Relaxed structures from a DFT study of these cases:
- atomic B on the Cu(111) surface; 2.0 B atoms/nm²
- subsurface interstitial B under the Cu(111) surface; 2.0 B atoms/nm²
- inward diffusion of B at the Cu(111) surface; 2.0 B atoms/nm²
- outward diffusion of B at the Cu(111) surface; 2.0 B atoms/nm²
- the transition state for diffusion of B into the Cu(111) surface; 2.0 B atoms/nm²

They can include metastable forms, forms that only their symmetry keeps from distorting, and reference structures, such as a clean host or a free molecule. Many lattices were held, and may come from another functional. Learned potentials proposed many of the starting structures, and made any amorphous part.

A slab (1 B and 54 Cu atoms), relaxed in rev-vdW-DF2 with the first 18 atoms held:
55
Lattice="7.6515 0 0 -3.8258 6.6264 0 0 0 23.9" pbc="T T F"
Cu 0 0 5.5
Cu 2.55 0 5.5
Cu 5.101 0 5.5
Cu -1.275 2.209 5.5
Cu 1.275 2.209 5.5
Cu 3.826 2.209 5.5
Cu -2.55 4.418 5.5
Cu 0 4.418 5.5
Cu 2.55 4.418 5.5
Cu 0 1.472 7.583
Cu 2.551 1.472 7.583
Cu 5.101 1.472 7.583
Cu -1.275 3.681 7.583
Cu 1.275 3.681 7.583
Cu 3.826 3.681 7.583
Cu -2.551 5.89 7.583
Cu 0 5.89 7.583
Cu 2.55 5.89 7.583
Cu 1.276 0.734 9.672
Cu 3.823 0.735 9.677
Cu 6.379 0.735 9.677
Cu -0.003 2.944 9.669
Cu 2.554 2.943 9.669
Cu 5.101 2.948 9.677
Cu -1.276 5.155 9.672
Cu 1.275 5.157 9.669
Cu 3.828 5.155 9.672
Cu 1.276 2.205 11.748
Cu -0.003 4.419 11.748
Cu 2.554 4.419 11.748
Cu -1.272 2.211 11.757
Cu 3.824 2.21 11.757
Cu -2.549 4.419 11.766
Cu -3.823 6.625 11.767
Cu -1.276 6.625 11.767
Cu 1.275 6.623 11.757
Cu 0.004 1.477 13.849
Cu 2.55 1.477 13.849
Cu 5.103 1.472 13.843
Cu -1.268 3.681 13.849
Cu 1.277 3.68 13.834
Cu 3.823 3.681 13.848
Cu 2.549 5.885 13.85
Cu -2.547 5.89 13.866
Cu 0.005 5.885 13.85
Cu 1.279 0.738 15.935
Cu 3.832 0.736 15.911
Cu 6.376 0.737 15.91
Cu 5.105 2.941 15.91
Cu -1.271 5.153 15.934
Cu 3.83 5.154 15.933
Cu -0.066 2.906 15.952
Cu 2.624 2.906 15.952
Cu 1.28 5.229 15.955
B 1.279 3.674 17.114

A slab (1 B and 54 Cu atoms), relaxed in rev-vdW-DF2 with the first 18 atoms held:
55
Lattice="7.6515 0 0 -3.8258 6.6264 0 0 0 23.9" pbc="T T F"
Cu 0 0 5.5
Cu 2.55 0 5.5
Cu 5.101 0 5.5
Cu -1.275 2.209 5.5
Cu 1.275 2.209 5.5
Cu 3.826 2.209 5.5
Cu -2.55 4.418 5.5
Cu 0 4.418 5.5
Cu 2.55 4.418 5.5
Cu 0 1.472 7.583
Cu 2.551 1.472 7.583
Cu 5.101 1.472 7.583
Cu -1.275 3.681 7.583
Cu 1.275 3.681 7.583
Cu 3.826 3.681 7.583
Cu -2.551 5.89 7.583
Cu 0 5.89 7.583
Cu 2.55 5.89 7.583
Cu 1.279 0.736 9.664
Cu 3.826 0.737 9.666
Cu 6.372 0.737 9.664
Cu 0 2.952 9.664
Cu 2.547 2.952 9.662
Cu 5.104 2.952 9.662
Cu 3.826 5.148 9.672
Cu -1.276 5.151 9.674
Cu 1.276 5.151 9.674
Cu -1.271 2.214 11.737
Cu 1.271 2.214 11.737
Cu 3.826 2.227 11.723
Cu -1.276 6.625 11.744
Cu 1.276 6.625 11.744
Cu 3.826 6.616 11.738
Cu -2.546 4.415 11.772
Cu 0 4.415 11.768
Cu 2.546 4.415 11.772
Cu 0 1.454 13.822
Cu 2.569 1.504 13.78
Cu 5.081 1.504 13.78
Cu -2.545 5.885 13.842
Cu 0 5.897 13.843
Cu 2.544 5.885 13.842
Cu -1.252 3.659 13.877
Cu 1.252 3.659 13.877
Cu 3.826 3.729 13.87
Cu 1.496 0.736 15.837
Cu 6.155 0.735 15.837
Cu 3.825 0.748 15.885
Cu 2.583 3 15.908
Cu 5.068 3 15.908
Cu -1.242 5.098 15.913
Cu 1.241 5.098 15.913
Cu -0.001 2.761 16.087
Cu 3.825 5.351 16.072
B -0.001 0.752 16.984

A slab (1 B and 54 Cu atoms), relaxed in rev-vdW-DF2 with the first 18 atoms held:
55
Lattice="7.6515 0 0 -3.8258 6.6264 0 0 0 23.9" pbc="T T F"
Cu 0 0 5.5
Cu 2.55 0 5.5
Cu 5.101 0 5.5
Cu -1.275 2.209 5.5
Cu 1.275 2.209 5.5
Cu 3.826 2.209 5.5
Cu -2.55 4.418 5.5
Cu 0 4.418 5.5
Cu 2.55 4.418 5.5
Cu 0 1.472 7.583
Cu 2.551 1.472 7.583
Cu 5.101 1.472 7.583
Cu -1.275 3.681 7.583
Cu 1.275 3.681 7.583
Cu 3.826 3.681 7.583
Cu -2.551 5.89 7.583
Cu 0 5.89 7.583
Cu 2.55 5.89 7.583
Cu 1.271 0.738 9.665
Cu 3.829 0.738 9.665
Cu 6.375 0.733 9.67
Cu 0.002 2.946 9.669
Cu 2.55 2.944 9.668
Cu 5.097 2.946 9.669
Cu -1.275 5.148 9.665
Cu 1.274 5.153 9.668
Cu 3.825 5.152 9.668
Cu 6.374 2.207 11.738
Cu -1.277 6.624 11.737
Cu 1.277 2.207 11.751
Cu 3.82 2.206 11.751
Cu -0.001 4.418 11.752
Cu 2.548 4.415 11.756
Cu 5.098 4.418 11.752
Cu 1.27 6.621 11.752
Cu 3.825 6.622 11.751
Cu -0.002 1.468 13.823
Cu 2.547 1.461 13.841
Cu 5.094 1.467 13.823
Cu -1.279 3.68 13.824
Cu 1.273 3.677 13.847
Cu 3.82 3.676 13.847
Cu -2.548 5.888 13.841
Cu -0.011 5.889 13.841
Cu 2.546 5.884 13.847
Cu 6.37 0.736 15.891
Cu 1.211 0.761 15.938
Cu 3.877 0.761 15.938
Cu -0.011 2.936 15.891
Cu 2.545 2.938 15.921
Cu 5.102 2.934 15.891
Cu -1.281 5.081 15.94
Cu 1.271 5.145 15.92
Cu 3.818 5.144 15.92
B -1.282 6.622 17.121

A slab (1 B and 54 Cu atoms), relaxed in rev-vdW-DF2 with the first 18 atoms held:
55
Lattice="7.6515 0 0 -3.8258 6.6264 0 0 0 23.9" pbc="T T F"
Cu 0 0 5.5
Cu 2.55 0 5.5
Cu 5.101 0 5.5
Cu -1.275 2.209 5.5
Cu 1.275 2.209 5.5
Cu 3.826 2.209 5.5
Cu -2.55 4.418 5.5
Cu 0 4.418 5.5
Cu 2.55 4.418 5.5
Cu 0 1.472 7.583
Cu 2.551 1.472 7.583
Cu 5.101 1.472 7.583
Cu -1.275 3.681 7.583
Cu 1.275 3.681 7.583
Cu 3.826 3.681 7.583
Cu -2.551 5.89 7.583
Cu 0 5.89 7.583
Cu 2.55 5.89 7.583
Cu 1.276 0.733 9.66
Cu 3.827 0.734 9.68
Cu 6.37 0.731 9.664
Cu -0.006 2.948 9.66
Cu 2.553 2.944 9.66
Cu 5.093 2.948 9.673
Cu 3.831 5.148 9.661
Cu -1.282 5.157 9.673
Cu 1.276 5.16 9.664
Cu 1.275 2.205 11.706
Cu 6.359 2.205 11.73
Cu -0.008 4.43 11.73
Cu 2.565 4.421 11.728
Cu 3.827 6.606 11.728
Cu 2.546 0.008 11.773
Cu 3.812 2.203 11.773
Cu -2.542 4.408 11.775
Cu 1.275 6.622 11.767
Cu -0.028 1.434 13.744
Cu 1.288 3.712 13.743
Cu 2.551 5.881 13.848
Cu 2.511 1.488 13.899
Cu 5.083 1.471 13.85
Cu -1.234 3.65 13.88
Cu 3.844 3.674 13.868
Cu -2.541 5.867 13.867
Cu -0.014 5.894 13.85
B 0.944 2.393 15.233
Cu 3.907 0.681 15.93
Cu 6.443 0.755 15.898
Cu 5.131 2.931 15.947
Cu -1.256 5.123 15.946
Cu 1.285 5.074 15.897
Cu 3.845 5.135 15.929
Cu 1.337 0.635 16.086
Cu 2.664 2.932 16.086
Cu -0.157 3.029 16.685

A slab (1 B and 54 Cu atoms), relaxed in rev-vdW-DF2 with the first 18 atoms held:
55
Lattice="7.6515 0 0 -3.8258 6.6264 0 0 0 23.9" pbc="T T F"
Cu 0 0 5.5
Cu 2.55 0 5.5
Cu 5.101 0 5.5
Cu -1.275 2.209 5.5
Cu 1.275 2.209 5.5
Cu 3.826 2.209 5.5
Cu -2.55 4.418 5.5
Cu 0 4.418 5.5
Cu 2.55 4.418 5.5
Cu 0 1.472 7.583
Cu 2.551 1.472 7.583
Cu 5.101 1.472 7.583
Cu -1.275 3.681 7.583
Cu 1.275 3.681 7.583
Cu 3.826 3.681 7.583
Cu -2.551 5.89 7.583
Cu 0 5.89 7.583
Cu 2.55 5.89 7.583
Cu 1.273 0.738 9.655
Cu 3.831 0.738 9.658
Cu 6.371 0.743 9.669
Cu -0.001 2.941 9.675
Cu 2.55 2.945 9.674
Cu 5.101 2.939 9.668
Cu -1.272 5.147 9.66
Cu 1.279 5.153 9.671
Cu 3.819 5.152 9.661
Cu 2.558 0.003 11.702
Cu 7.633 0.011 11.72
Cu 5.096 4.407 11.728
Cu 5.105 0.002 11.752
Cu -1.282 2.232 11.781
Cu 1.276 2.201 11.756
Cu 3.827 2.202 11.755
Cu 0.004 4.408 11.752
Cu 2.551 4.413 11.763
Cu -2.589 5.918 13.712
Cu -0.018 1.495 13.842
Cu 2.56 1.457 13.838
Cu 1.28 3.656 13.848
Cu 3.839 3.654 13.841
Cu 0.018 5.882 13.803
Cu 5.113 1.478 13.865
Cu 2.554 5.866 13.854
Cu -1.284 3.767 13.951
B -1.394 5.802 15.347
Cu 6.406 0.662 15.906
Cu 0.047 2.873 15.949
Cu 2.612 2.947 15.903
Cu 1.299 5.089 15.923
Cu 4.051 5.119 15.882
Cu 3.828 0.642 15.955
Cu 1.289 0.762 15.957
Cu 5.139 2.833 15.985
Cu -1.14 4.754 16.932

A slab (1 B and 54 Cu atoms), relaxed in rev-vdW-DF2 with the first 18 atoms held:
55
Lattice="7.6515 0 0 -3.8258 6.6264 0 0 0 23.9" pbc="T T F"
Cu 0 0 5.5
Cu 2.55 0 5.5
Cu 5.101 0 5.5
Cu -1.275 2.209 5.5
Cu 1.275 2.209 5.5
Cu 3.826 2.209 5.5
Cu -2.55 4.418 5.5
Cu 0 4.418 5.5
Cu 2.55 4.418 5.5
Cu 0 1.472 7.583
Cu 2.551 1.472 7.583
Cu 5.101 1.472 7.583
Cu -1.275 3.681 7.583
Cu 1.275 3.681 7.583
Cu 3.826 3.681 7.583
Cu -2.551 5.89 7.583
Cu 0 5.89 7.583
Cu 2.55 5.89 7.583
Cu 1.27 0.737 9.658
Cu 3.829 0.737 9.654
Cu 6.379 0.743 9.669
Cu -0.001 2.939 9.668
Cu 2.55 2.944 9.674
Cu 5.101 2.94 9.675
Cu -1.277 5.146 9.659
Cu 1.282 5.152 9.661
Cu 3.82 5.152 9.67
Cu 2.542 0.003 11.702
Cu 5.117 0.011 11.721
Cu 0.003 4.407 11.727
Cu 5.094 4.408 11.749
Cu 7.643 0.003 11.75
Cu -1.274 2.232 11.782
Cu 1.27 2.202 11.755
Cu 3.821 2.2 11.756
Cu 2.546 4.414 11.762
Cu 0.031 5.914 13.714
Cu 2.536 1.456 13.839
Cu 5.113 1.493 13.844
Cu 1.254 3.653 13.84
Cu 3.815 3.655 13.846
Cu -2.577 5.885 13.796
Cu -0.019 1.478 13.864
Cu -1.274 3.767 13.948
Cu 2.539 5.864 13.853
B -1.181 5.812 15.342
Cu 6.338 0.662 15.907
Cu 2.487 2.954 15.904
Cu 1.055 5.121 15.882
Cu 3.811 5.095 15.917
Cu 1.262 0.656 15.954
Cu 3.803 0.759 15.961
Cu -0.042 2.836 15.98
Cu 5.05 2.873 15.951
Cu -1.396 4.755 16.928

A slab (1 B and 54 Cu atoms), relaxed in rev-vdW-DF2 with the first 18 atoms held:
55
Lattice="7.6515 0 0 -3.8258 6.6264 0 0 0 23.9" pbc="T T F"
Cu 0 0 5.5
Cu 2.55 0 5.5
Cu 5.101 0 5.5
Cu -1.275 2.209 5.5
Cu 1.275 2.209 5.5
Cu 3.826 2.209 5.5
Cu -2.55 4.418 5.5
Cu 0 4.418 5.5
Cu 2.55 4.418 5.5
Cu 0 1.472 7.583
Cu 2.551 1.472 7.583
Cu 5.101 1.472 7.583
Cu -1.275 3.681 7.583
Cu 1.275 3.681 7.583
Cu 3.826 3.681 7.583
Cu -2.551 5.89 7.583
Cu 0 5.89 7.583
Cu 2.55 5.89 7.583
Cu 1.276 0.731 9.664
Cu 3.816 0.733 9.67
Cu 6.371 0.753 9.663
Cu -0.011 2.934 9.672
Cu 2.548 2.942 9.658
Cu 5.098 2.942 9.669
Cu -1.272 5.152 9.673
Cu 1.275 5.155 9.663
Cu 3.826 5.152 9.656
Cu 5.085 0.004 11.731
Cu 7.623 0.023 11.708
Cu 1.266 2.18 11.73
Cu 3.819 2.195 11.744
Cu -2.543 4.416 11.741
Cu 0.018 4.417 11.739
Cu 2.56 4.412 11.715
Cu 6.352 2.245 11.812
Cu -1.257 6.597 11.776
Cu 1.319 3.615 13.741
Cu 2.53 5.886 13.744
Cu 2.552 1.429 13.825
Cu 3.853 3.655 13.802
Cu -2.658 5.93 13.763
Cu 5.056 1.405 13.866
Cu -0.088 1.535 13.873
Cu -1.156 3.983 13.951
B -0.916 6.2 14.752
Cu 0.826 5.312 15.389
Cu 3.757 5.138 15.85
Cu 1.25 0.716 15.878
Cu 6.325 0.667 15.94
Cu 5.096 2.937 15.874
Cu 2.484 3.023 15.889
Cu -0.014 2.932 15.964
Cu 3.783 0.878 16.055
Cu -1.449 5.074 16.335
Cu 1.934 4.913 17.395

A slab (1 B and 54 Cu atoms), relaxed in rev-vdW-DF2 with the first 18 atoms held:
55
Lattice="7.6515 0 0 -3.8258 6.6264 0 0 0 23.9" pbc="T T F"
Cu 0 0 5.5
Cu 2.55 0 5.5
Cu 5.101 0 5.5
Cu -1.275 2.209 5.5
Cu 1.275 2.209 5.5
Cu 3.826 2.209 5.5
Cu -2.55 4.418 5.5
Cu 0 4.418 5.5
Cu 2.55 4.418 5.5
Cu 0 1.472 7.583
Cu 2.551 1.472 7.583
Cu 5.101 1.472 7.583
Cu -1.275 3.681 7.583
Cu 1.275 3.681 7.583
Cu 3.826 3.681 7.583
Cu -2.551 5.89 7.583
Cu 0 5.89 7.583
Cu 2.55 5.89 7.583
Cu 1.277 0.739 9.658
Cu 3.831 0.737 9.663
Cu 6.37 0.741 9.661
Cu 0.002 2.939 9.68
Cu 2.552 2.946 9.68
Cu 5.102 2.931 9.665
Cu -1.269 5.147 9.658
Cu 1.281 5.15 9.673
Cu 3.82 5.149 9.655
Cu 2.564 0.003 11.705
Cu 7.631 0.014 11.707
Cu 5.096 4.393 11.704
Cu 5.104 0.002 11.759
Cu -1.276 2.212 11.773
Cu 1.287 2.204 11.774
Cu 3.82 2.199 11.776
Cu 0.011 4.413 11.754
Cu 2.558 4.421 11.766
Cu -2.586 5.88 13.666
Cu 3.841 3.667 13.847
Cu 0.016 5.876 13.84
Cu 2.545 1.435 13.907
Cu 0.007 1.49 13.871
Cu 5.114 1.484 13.878
Cu -1.271 3.712 13.863
Cu 1.3 3.681 13.852
Cu 2.561 5.9 13.851
B -1.445 6.297 15.252
Cu 6.421 0.786 15.935
Cu 0.045 3.019 15.924
Cu 2.636 3.063 15.933
Cu 1.366 5.199 15.934
Cu 4.043 5.266 15.864
Cu 3.893 0.789 16.043
Cu 5.166 2.977 15.954
Cu 1.254 0.947 16.231
Cu -1.132 5.007 16.657

A slab (1 B and 54 Cu atoms), relaxed in rev-vdW-DF2 with the first 18 atoms held:
55
Lattice="7.6515 0 0 -3.8258 6.6264 0 0 0 23.9" pbc="T T F"
Cu 0 0 5.5
Cu 2.55 0 5.5
Cu 5.101 0 5.5
Cu -1.275 2.209 5.5
Cu 1.275 2.209 5.5
Cu 3.826 2.209 5.5
Cu -2.55 4.418 5.5
Cu 0 4.418 5.5
Cu 2.55 4.418 5.5
Cu 0 1.472 7.583
Cu 2.551 1.472 7.583
Cu 5.101 1.472 7.583
Cu -1.275 3.681 7.583
Cu 1.275 3.681 7.583
Cu 3.826 3.681 7.583
Cu -2.551 5.89 7.583
Cu 0 5.89 7.583
Cu 2.55 5.89 7.583
Cu 1.263 0.743 9.661
Cu 3.826 0.737 9.657
Cu 6.388 0.743 9.661
Cu 0 2.946 9.698
Cu 2.539 2.953 9.661
Cu 5.113 2.953 9.661
Cu -1.275 5.141 9.661
Cu 1.275 5.14 9.66
Cu 3.826 5.154 9.693
Cu 3.826 2.305 11.692
Cu -1.359 6.579 11.692
Cu 1.36 6.578 11.69
Cu -1.269 2.213 11.8
Cu 1.269 2.214 11.799
Cu 0 4.411 11.8
Cu 2.553 4.419 11.782
Cu 5.099 4.419 11.783
Cu 3.826 6.624 11.782
B 3.828 0.735 12.859
Cu 0 1.472 13.92
Cu -1.278 3.684 13.92
Cu 1.278 3.684 13.92
Cu 3.825 3.69 13.908
Cu -2.557 5.887 13.908
Cu 2.556 5.887 13.907
Cu 2.47 1.52 14.034
Cu 5.182 1.52 14.036
Cu -0.001 5.797 14.037
Cu 1.264 0.728 16.046
Cu 6.387 0.727 16.047
Cu -0.001 2.948 15.969
Cu 2.555 2.963 16.046
Cu 5.096 2.963 16.047
Cu -1.292 5.152 16.048
Cu 1.291 5.152 16.048
Cu 3.825 5.156 15.984
Cu 3.825 0.739 16.075
